Relaxed crystal structures

Ga5Ge2Bi (R-3m), relaxed in r2SCAN:
{"group": "R-3m", "cell": {"a": 4.052, "c": 35.22}, "sites": [["Ga", "3a", 0, 0, 0], ["Ga", "6c", 0, 0, 0.2205], ["Ga", "6c", 0, 0, 0.3706], ["Ge", "6c", 0, 0, 0.0771], ["Bi", "3b", 0, 0, 0.5]]}

Ga5Ge2Bi (Pm), relaxed in r2SCAN:
{"group": "Pm", "cell": {"a": 4.172, "b": 4.117, "c": 21.686, "beta": 93.43}, "sites": [["Bi", "1a", 0, 0, 0], ["Ga", "1a", 0.5257, 0, 0.0822], ["Bi", "1b", 0.5276, 0.5, 0.162], ["Ga", "1b", 0.0512, 0.5, 0.242], ["Ge", "1a", 0.0754, 0, 0.3032], ["Ge", "1a", 0.5944, 0, 0.367], ["Ge", "1b", 0.6128, 0.5, 0.4318], ["Ge", "1b", 0.1317, 0.5, 0.4979], ["Ga", "1a", 1.0502, 0, 0.5639], ["Ga", "1b", 0.6019, 0.5, 0.5983], ["Ga", "1a", 0.3454, 0, 0.6684], ["Ga", "1b", 0.2969, 0.5, 0.7431], ["Ga", "1a", 0.8481, 0, 0.7445], ["Ga", "1b", 0.8004, 0.5, 0.8208], ["Ga", "1a", 0.5764, 0, 0.8852], ["Ga", "1b", 0.1988, 0.5, 0.9149]]}

Ga5Ge2Bi (Pm), relaxed in r2SCAN:
{"group": "Pm", "cell": {"a": 4.39, "b": 4.322, "c": 98.632, "beta": 90.85}, "sites": [["Bi", "1a", 0, 0, 0], ["Ga", "1a", 0.5096, 0, 0.018], ["Bi", "1b", 0.4459, 0.5, 0.0347], ["Ga", "1b", -0.0513, 0.5, 0.0512], ["Bi", "1a", -0.0318, 0, 0.0679], ["Ga", "1a", 0.4739, 0, 0.0843], ["Bi", "1b", 0.4757, 0.5, 0.1011], ["Ga", "1b", -0.0189, 0.5, 0.1175], ["Bi", "1a", -0.0127, 0, 0.1343], ["Ga", "1a", 0.4928, 0, 0.1507], ["Bi", "1b", 0.4984, 0.5, 0.1674], ["Ga", "1b", 0.0039, 0.5, 0.1839], ["Bi", "1a", 0.0098, 0, 0.2006], ["Ga", "1a", 0.5153, 0, 0.217], ["Bi", "1b", 0.5212, 0.5, 0.2337], ["Ga", "1b", 0.0267, 0.5, 0.2503], ["Bi", "1a", 0.0326, 0, 0.2669], ["Ga", "1a", 0.5381, 0, 0.2835], ["Bi", "1b", 0.5439, 0.5, 0.3002], ["Ga", "1b", 0.0496, 0.5, 0.317], ["Ge", "1a", 0.0539, 0, 0.3295], ["Ge", "1a", 0.5585, 0, 0.343], ["Ge", "1b", 0.5631, 0.5, 0.3566], ["Ge", "1b", 0.0676, 0.5, 0.3699], ["Ge", "1a", 0.0721, 0, 0.3835], ["Ge", "1a", 0.5766, 0, 0.3969], ["Ge", "1b", 0.5812, 0.5, 0.4105], ["Ge", "1b", 0.0857, 0.5, 0.4239], ["Ge", "1a", 0.0902, 0, 0.4375], ["Ge", "1a", 0.5947, 0, 0.4509], ["Ge", "1b", 0.5991, 0.5, 0.4644], ["Ge", "1b", 0.1035, 0.5, 0.4778], ["Ge", "1a", 0.1079, 0, 0.4914], ["Ge", "1a", 0.6122, 0, 0.5048], ["Ge", "1b", 0.6164, 0.5, 0.5184], ["Ge", "1b", 0.1205, 0.5, 0.5317], ["Ge", "1a", 0.1249, 0, 0.5453], ["Ge", "1a", 0.629, 0, 0.5587], ["Ge", "1b", 0.6194, 0.5, 0.5723], ["Ge", "1b", 0.1155, 0.5, 0.5867], ["Ga", "1a", 0.966, 0, 0.6006], ["Ga", "1b", 0.5764, 0.5, 0.6039], ["Ga", "1a", 0.098, 0, 0.6261], ["Ga", "1b", 0.4328, 0.5, 0.6283], ["Ga", "1a", 0.6038, 0, 0.6425], ["Ga", "1b", 0.9455, 0.5, 0.6429], ["Ga", "1a", 0.4517, 0, 0.6668], ["Ga", "1b", 0.1092, 0.5, 0.667], ["Ga", "1a", 0.9558, 0, 0.6821], ["Ga", "1b", 0.6131, 0.5, 0.6821], ["Ga", "1a", 0.1219, 0, 0.7062], ["Ga", "1b", 0.4634, 0.5, 0.7062], ["Ga", "1a", 0.6268, 0, 0.7213], ["Ga", "1b", 0.9684, 0.5, 0.7213], ["Ga", "1a", 0.4755, 0, 0.7453], ["Ga", "1b", 0.1358, 0.5, 0.7453], ["Ga", "1a", 0.9804, 0, 0.7603], ["Ga", "1b", 0.6406, 0.5, 0.7603], ["Ga", "1a", 0.1485, 0, 0.7844], ["Ga", "1b", 0.4881, 0.5, 0.7844], ["Ga", "1a", 0.6535, 0, 0.7994], ["Ga", "1b", 0.9931, 0.5, 0.7994], ["Ga", "1a", 0.501, 0, 0.8234], ["Ga", "1b", 0.1613, 0.5, 0.8234], ["Ga", "1a", 1.0059, 0, 0.8384], ["Ga", "1b", 0.6663, 0.5, 0.8384], ["Ga", "1a", 0.1732, 0, 0.8624], ["Ga", "1b", 0.5149, 0.5, 0.8624], ["Ga", "1a", 0.6783, 0, 0.8775], ["Ga", "1b", 1.0197, 0.5, 0.8775], ["Ga", "1a", 0.5295, 0, 0.9016], ["Ga", "1b", 0.1865, 0.5, 0.9016], ["Ga", "1a", 1.0331, 0, 0.9166], ["Ga", "1b", 0.6911, 0.5, 0.9169], ["Ga", "1a", 0.1922, 0, 0.9408], ["Ga", "1b", 0.5312, 0.5, 0.9411], ["Ga", "1a", 0.7071, 0, 0.955], ["Ga", "1b", 1.0355, 0.5, 0.9578], ["Ga", "1a", 0.5612, 0, 0.9791], ["Ga", "1b", 0.2426, 0.5, 0.9824]]}

Ga5Ge2Bi (P21), relaxed in r2SCAN:
{"group": "P2_1", "cell": {"a": 6.064, "b": 7.465, "c": 8.008, "beta": 89.66}, "sites": [["Bi", "2a", 0.1215, 0.088, 0.8549], ["Ga", "2a", 0.8305, 0.9162, 0.6396], ["Ge", "2a", 0.6124, 0.4243, 0.6565], ["Ge", "2a", 0.3833, 0.5776, 0.8676], ["Ga", "2a", 0.4842, 0.1103, 0.6036], ["Ga", "2a", 0.5344, 0.8923, 0.8785], ["Ga", "2a", 0.9998, 0.449, 0.8206], ["Ga", "2a", -0.0508, 0.622, 0.54]]}

Ga6Bi (R-3m), relaxed in r2SCAN:
{"group": "R-3m", "cell": {"a": 8.547, "c": 16.995}, "sites": [["Ga", "18h", -0.103, 0.103, 0.1219], ["Ga", "18h", 0.1587, -0.1587, 0.0284], ["Bi", "6c", 0, 0, 0.4088]]}

Ga5Ge2Bi (R-3m), relaxed in r2SCAN:
{"group": "R-3m", "cell": {"a": 8.418, "c": 99.458}, "sites": [["Ga", "18h", 0.2287, -0.2287, 0.0497], ["Ga", "18h", 0.4922, -0.4922, 0.0336], ["Ga", "18h", 0.1739, -0.1739, 0.0239], ["Ga", "18h", 0.4373, -0.4373, 0.0079], ["Ga", "18h", -0.1047, 0.1047, 0.1062], ["Ga", "18h", 0.163, -0.163, 0.091], ["Ga", "18h", -0.1618, 0.1618, 0.0816], ["Ga", "18h", 0.1047, -0.1047, 0.0658], ["Bi", "6c", 0, 0, 0.0155], ["Bi", "6c", 0, 0, 0.7082], ["Bi", "6c", 0, 0, 0.739], ["Bi", "6c", 0, 0, 0.4343], ["Ge", "6c", 0, 0, 0.4629], ["Ge", "18h", -0.1644, 0.1644, 0.129], ["Ga", "6c", 0, 0, 0.7993], ["Ge", "18h", 0.1651, -0.1651, 0.137], ["Bi", "6c", 0, 0, 0.8276], ["Ge", "18h", 0.1761, -0.1761, 0.1618]]}

Ga5Ge2Bi (C2/m), relaxed in r2SCAN:
{"group": "C2/m", "cell": {"a": 14.52, "b": 8.363, "c": 34.448, "beta": 98.57}, "sites": [["Ga", "4i", 0.4477, 0, 0.0243], ["Ga", "8j", 0.2892, 0.1591, 0.0244], ["Ga", "4i", 0.1975, 0, 0.0705], ["Ga", "8j", 0.4389, 0.2423, 0.0706], ["Ga", "4i", 0.5337, 0, 0.0982], ["Ga", "8j", 0.2855, 0.249, 0.0984], ["Ga", "4i", 0.2781, 0, 0.1419], ["Ga", "8j", 0.4364, 0.1581, 0.1419], ["Bi", "4i", 0.0163, 0, 0.0446], ["Bi", "4i", 0.7128, 0, 0.132], ["Ge", "4i", 0.7436, 0, 0.2186], ["Ge", "4i", 0.2444, 0, 0.2088], ["Ge", "8j", 0.4887, 0.2437, 0.2088], ["Ge", "4i", 0.5793, 0, 0.237], ["Ge", "8j", 0.3358, 0.2441, 0.2359], ["Ge", "4i", 0.0796, 0, 0.2256], ["Bi", "4i", 0.1066, 0, 0.3107], ["Ga", "4i", 0.5469, 0, 0.3046], ["Ga", "8j", 0.3868, 0.1605, 0.3032], ["Ga", "4i", 0.2846, 0, 0.3437], ["Ga", "8j", 0.538, 0.2523, 0.3467], ["Ga", "4i", 0.6322, 0, 0.3753], ["Ga", "8j", 0.3771, 0.2577, 0.3722], ["Ga", "4i", 0.3728, 0, 0.4121], ["Ga", "8j", 0.5286, 0.1604, 0.4164], ["Bi", "4i", 0.8098, 0, 0.4103], ["Ga", "4i", 0.8534, 0, 0.496], ["Bi", "4i", 0.3226, 0, 0.4836], ["Ge", "8j", 0.5701, 0.2474, 0.484]]}

Ga5Ge2Bi (Cm), relaxed in r2SCAN:
{"group": "Cm", "cell": {"a": 14.576, "b": 8.403, "c": 33.577, "beta": 98.11}, "sites": [["Ga", "2a", 0.2784, 0, 0.1485], ["Ga", "4b", 0.4354, 0.1571, 0.1496], ["Ga", "2a", 0.5275, 0, 0.1018], ["Ga", "4b", 0.2892, 0.2385, 0.1005], ["Ga", "2a", 0.2001, 0, 0.0714], ["Ga", "4b", 0.4399, 0.2396, 0.0725], ["Ga", "2a", 0.4494, 0, 0.0245], ["Ga", "4b", 0.2932, 0.1562, 0.0238], ["Ga", "2a", 0.0029, 0, 0.3201], ["Ga", "4b", 0.1584, 0.1543, 0.3156], ["Ga", "2a", 0.2591, 0, 0.2715], ["Ga", "4b", 0.0089, 0.2483, 0.2735], ["Ga", "2a", 0.9205, 0, 0.2468], ["Ga", "4b", 0.1628, 0.2431, 0.2435], ["Ga", "2a", 0.1705, 0, 0.1969], ["Ga", "4b", 0.0125, 0.1563, 0.1981], ["Bi", "2a", 0.018, 0, 0.0466], ["Bi", "2a", 0.71, 0, 0.1245], ["Bi", "2a", 0.741, 0, 0.2166], ["Bi", "2a", 0.4372, 0, 0.3074], ["Ge", "2a", 0.4705, 0, 0.3953], ["Ge", "2a", 0.9773, 0, 0.3904], ["Bi", "4b", 0.2237, 0.2548, 0.3893], ["Ga", "2a", 0.8327, 0, 0.4187], ["Ga", "2a", 0.3197, 0, 0.4205], ["Ge", "4b", 0.0582, 0.2484, 0.418], ["Ge", "2a", 0.84, 0, 0.4924], ["Ge", "2a", 0.339, 0, 0.4936], ["Ge", "4b", 0.0876, 0.2501, 0.4925], ["Ge", "2a", 0.1801, 0, 0.5173], ["Ge", "2a", 0.6788, 0, 0.5142], ["Ge", "4b", 0.9298, 0.2519, 0.5161], ["Ge", "2a", 0.2045, 0, 0.5932], ["Ge", "2a", 0.7049, 0, 0.5884], ["Ge", "4b", 0.9539, 0.2475, 0.5897], ["Ge", "2a", 0.5448, 0, 0.6116], ["Ge", "2a", 0.0436, 0, 0.6145], ["Ge", "4b", 0.7961, 0.2467, 0.6135], ["Bi", "2a", 0.5719, 0, 0.6975], ["Bi", "2a", 0.2657, 0, 0.7835], ["Bi", "2a", 0.2964, 0, 0.8757], ["Bi", "2a", 0.9878, 0, 0.9538], ["Ga", "2a", 1.006, 0, 0.6829], ["Ga", "4b", 0.8472, 0.1584, 0.6823], ["Ga", "2a", 0.7515, 0, 0.7277], ["Ga", "4b", 0.9962, 0.2455, 0.7279], ["Ga", "2a", 0.0849, 0, 0.7566], ["Ga", "4b", 0.8429, 0.2427, 0.7561], ["Ga", "2a", 0.8342, 0, 0.8032], ["Ga", "4b", 0.9908, 0.1574, 0.8034], ["Ga", "2a", 0.7255, 0, 0.8513], ["Ga", "4b", 0.5688, 0.157, 0.8517], ["Ga", "2a", 0.4784, 0, 0.9002], ["Ga", "4b", 0.7165, 0.2388, 0.8997], ["Ga", "2a", 0.806, 0, 0.9283], ["Ga", "4b", 0.5671, 0.2394, 0.9289], ["Ga", "2a", 0.559, 0, 0.977], ["Ga", "4b", 0.7148, 0.1561, 0.9765]]}

Ga5Ge2Bi (P1), relaxed in r2SCAN:
{"group": "P1", "cell": {"a": 6.158, "b": 6.076, "c": 6.015, "alpha": 86.74, "beta": 94.92, "gamma": 121.74}, "sites": [["Bi", "1a", 0.47, 0.235, 0.083], ["Ga", "1a", 0.2442, 0.4843, 0.2844], ["Ge", "1a", 0.7657, 0.2171, 0.4408], ["Ge", "1a", 0.4837, 0.7771, 0.6119], ["Ga", "1a", 0.9822, 0.68, 0.5684], ["Ga", "1a", 0.2074, 0.7231, 0.9477], ["Ga", "1a", 0.959, 0.9706, 0.2706], ["Ga", "1a", 0.7698, -0.2612, 0.9106]]}

Ga5Ge2Bi (P21/c), relaxed in r2SCAN:
{"group": "P2_1/c", "cell": {"a": 27.303, "b": 7.744, "c": 7.172, "beta": 92.1}, "sites": [["Ga", "4e", 0.0113, 0.0984, 0.1564], ["Ga", "4e", 0.0362, 0.0925, 0.6073], ["Ga", "4e", 0.0755, 0.6101, 0.8545], ["Ga", "4e", 0.0784, 0.5899, 0.4892], ["Ga", "4e", 0.133, 0.1231, 0.5406], ["Ga", "4e", 0.211, 0.5685, 0.5105], ["Ga", "4e", 0.2885, 0.0673, 0.5188], ["Ga", "4e", 0.3678, 0.627, 0.5773], ["Ga", "4e", 0.4114, 0.1241, 0.8875], ["Ga", "4e", 0.4794, 0.6224, 0.8985], ["Ge", "4e", 0.1426, 0.1022, 0.88], ["Ge", "4e", 0.3588, 0.5969, 0.9137], ["Ge", "4e", 0.4219, 0.0994, 0.5502], ["Ge", "4e", 0.468, 0.6013, 0.5575], ["Bi", "4e", 0.2042, 0.5918, 0.8909], ["Bi", "4e", 0.2965, 0.0935, 0.9006]]}
